Relaxed structures: Ge0.875Sn0.125/Si on Ge(001)

Each layer is strained to the substrate's lattice, and an alloy is one quasirandom cell.

A superlattice of the two layers (Ge43Si48Sn5), relaxed in r2SCAN:
96
Lattice="7.9903 0 0 0 7.9903 0 0 0 33.3614" pbc="T T T"
Ge 4.013 3.994 0.742
Ge 7.974 4.021 0.711
Ge 7.986 7.96 0.729
Ge 4.003 7.987 0.761
Ge 1.983 4.021 2.112
Ge 6.01 4.008 2.185
Ge 1.984 7.961 2.164
Ge 6.011 7.97 2.188
Ge 1.914 2.023 3.485
Ge 6.082 1.994 3.58
Ge 2.01 5.961 3.605
Ge 5.986 5.988 3.652
Ge 0.051 2.018 5.035
Sn 3.951 2.013 5.047
Ge 0.025 5.97 5.036
Ge 3.974 5.962 5.093
Ge 0.104 7.98 6.417
Ge 0.026 4.005 6.508
Ge 3.872 7.911 6.539
Ge 3.979 4.055 6.63
Sn 6.02 0.051 7.94
Ge 1.965 4.027 8.037
Ge 6.033 3.968 7.957
Ge 1.949 7.951 8.024
Ge 1.916 1.994 9.411
Ge 6.088 2.095 9.485
Ge 1.973 5.99 9.534
Sn 5.99 5.921 9.626
Ge 0.028 2.022 10.973
Sn 3.981 2.016 10.981
Ge 0.104 5.981 11.076
Ge 3.871 5.976 11.097
Ge 0.023 0.008 12.43
Ge 0.049 3.996 12.467
Ge 3.972 7.931 12.542
Ge 3.947 4.054 12.579
Ge 6.028 4.03 13.892
Ge 1.96 7.987 13.936
Ge 6.029 7.958 13.889
Ge 1.96 4.002 13.985
Ge 1.907 1.987 15.339
Ge 6.08 1.998 15.262
Ge 1.97 6.006 15.4
Ge 6.021 5.995 15.376
Sn 4.014 1.994 16.812
Ge 7.97 1.994 16.813
Ge 4.001 5.998 16.806
Ge 7.984 5.998 16.845
Si 7.98 0.003 18.206
Si 7.984 3.994 18.199
Si 4.001 4.091 18.264
Si 4.004 7.897 18.273
Si 1.985 4.012 19.538
Si 6.006 4.016 19.55
Si 1.984 7.974 19.541
Si 6.006 7.971 19.558
Si 2.001 1.999 20.846
Si 5.99 1.999 20.852
Si 1.974 5.992 20.878
Si 6.017 5.992 20.891
Si 0.002 1.998 22.172
Si 3.995 1.998 22.175
Si 0.003 5.992 22.217
Si 3.993 5.992 22.178
Si 0.002 0.008 23.51
Si 3.995 0.001 23.498
Si 0.002 3.986 23.511
Si 3.995 3.994 23.499
Si 2.001 0.003 24.824
Si 5.992 0.003 24.823
Si 2.001 3.991 24.824
Si 5.992 3.991 24.823
Si 2.001 1.997 26.144
Si 5.992 1.997 26.145
Si 1.999 5.991 26.14
Si 5.994 5.992 26.141
Si 0.003 1.997 27.461
Si 3.995 1.997 27.461
Si 0.003 5.991 27.462
Si 3.996 5.991 27.461
Si 0.004 0 28.78
Si 3.994 0.002 28.776
Si 0.003 3.993 28.784
Si 3.996 3.991 28.78
Si 2.002 0.001 30.102
Si 5.991 0.002 30.09
Si 2.002 3.991 30.105
Si 5.991 3.99 30.098
Si 1.999 1.994 31.433
Si 5.994 1.991 31.422
Si 2.007 5.992 31.418
Si 5.986 5.996 31.401
Si 4.003 1.991 32.745
Si 7.986 1.992 32.746
Si 4.006 5.995 32.74
Si 7.982 5.995 32.697
